Relaxed crystal structures

Tl2Nb3Br9 (C2/m), relaxed in HSEsol:
{"group": "C2/m", "cell": {"a": 10.934, "b": 16.692, "c": 9.994, "beta": 116.57}, "sites": [["Tl", "8j", 0.1029, 0.1578, 0.3329], ["Nb", "4i", 0.3921, 0, 0.126], ["Nb", "8j", 0.1283, 0.4128, 0.1374], ["Br", "4g", 0, 0.2853, 0], ["Br", "4i", 0.1818, 0, 0.6633], ["Br", "4i", 0.247, 0, 0.2929], ["Br", "8j", 0.026, 0.3927, 0.3216], ["Br", "8j", 0.197, 0.2059, 0.6751], ["Br", "8j", 0.2118, 0.1081, 0.9862]]}

K2Nb3Br9 (C2/m), relaxed in HSEsol:
{"group": "C2/m", "cell": {"a": 10.551, "b": 17.325, "c": 10.063, "beta": 115.16}, "sites": [["K", "8j", 0.1069, 0.1605, 0.3298], ["Nb", "4i", 0.3825, 0, 0.1212], ["Nb", "8j", 0.1284, 0.4157, 0.1359], ["Br", "4g", 0, 0.2928, 0], ["Br", "4i", 0.183, 0, 0.6671], ["Br", "4i", 0.2257, 0, 0.2824], ["Br", "8j", 0.015, 0.3971, 0.3144], ["Br", "8j", 0.1966, 0.1983, 0.6777], ["Br", "8j", 0.1997, 0.1044, 0.9822]]}

K2Ta3Br9 (C2/m), relaxed in HSEsol:
{"group": "C2/m", "cell": {"a": 10.552, "b": 17.288, "c": 10.057, "beta": 115.25}, "sites": [["K", "8j", 0.1073, 0.1602, 0.3304], ["Ta", "4i", 0.3842, 0, 0.1199], ["Ta", "8j", 0.1272, 0.4165, 0.1345], ["Br", "4g", 0, 0.2921, 0], ["Br", "4i", 0.1818, 0, 0.6664], ["Br", "4i", 0.2274, 0, 0.2812], ["Br", "8j", 0.0156, 0.3967, 0.3152], ["Br", "8j", 0.1973, 0.1979, 0.6785], ["Br", "8j", 0.1994, 0.1048, 0.9823]]}

K3W2Br9 (P63/m), relaxed in HSEsol:
{"group": "P6_3/m", "cell": {"a": 7.598, "c": 16.731}, "sites": [["K", "2a", 0, 0, 0.25], ["K", "4f", "1/3", "2/3", 0.5653], ["W", "4f", "1/3", "2/3", 0.3197], ["Br", "6h", 0.439, 0.4243, 0.25], ["Br", "12i", 0.115, 0.3529, 0.4049]]}

Cs3W2Br9 (P63/mmc), relaxed in HSEsol:
{"group": "P6_3/mmc", "cell": {"a": 7.791, "c": 17.612}, "sites": [["Cs", "2b", 0, 0, 0.25], ["Cs", "4f", "1/3", "2/3", 0.5719], ["W", "4f", "1/3", "2/3", 0.3168], ["Br", "6h", 0.5061, 0.0122, 0.25], ["Br", "12k", 0.1785, 0.357, 0.4003]]}

Cs3Sb2Br9 (P-3m1), relaxed in HSEsol:
{"group": "P-3m1", "cell": {"a": 7.886, "c": 9.649}, "sites": [["Cs", "1a", 0, 0, 0], ["Cs", "2d", "1/3", "2/3", 0.6706], ["Sb", "2d", "1/3", "2/3", 0.1885], ["Br", "3e", 0.5, 0, 0], ["Br", "6i", 0.1715, 0.343, 0.3383]]}

Cs3Sb2Br9 (P-3m1), relaxed in HSE06:
{"group": "P-3m1", "cell": {"a": 8.105, "c": 9.867}, "sites": [["Cs", "1a", 0, 0, 0], ["Cs", "2d", "1/3", "2/3", 0.6724], ["Sb", "2d", "1/3", "2/3", 0.1849], ["Br", "3e", 0.5, 0, 0], ["Br", "6i", 0.1755, 0.351, 0.3335]]}

Rb3Sb2Br9 (P-3m1), relaxed in HSEsol:
{"group": "P-3m1", "cell": {"a": 7.792, "c": 9.576}, "sites": [["Rb", "1a", 0, 0, 0], ["Rb", "2d", "1/3", "2/3", 0.667], ["Sb", "2d", "1/3", "2/3", 0.1904], ["Br", "3e", 0.5, 0, 0], ["Br", "6i", 0.1695, 0.339, 0.3409]]}
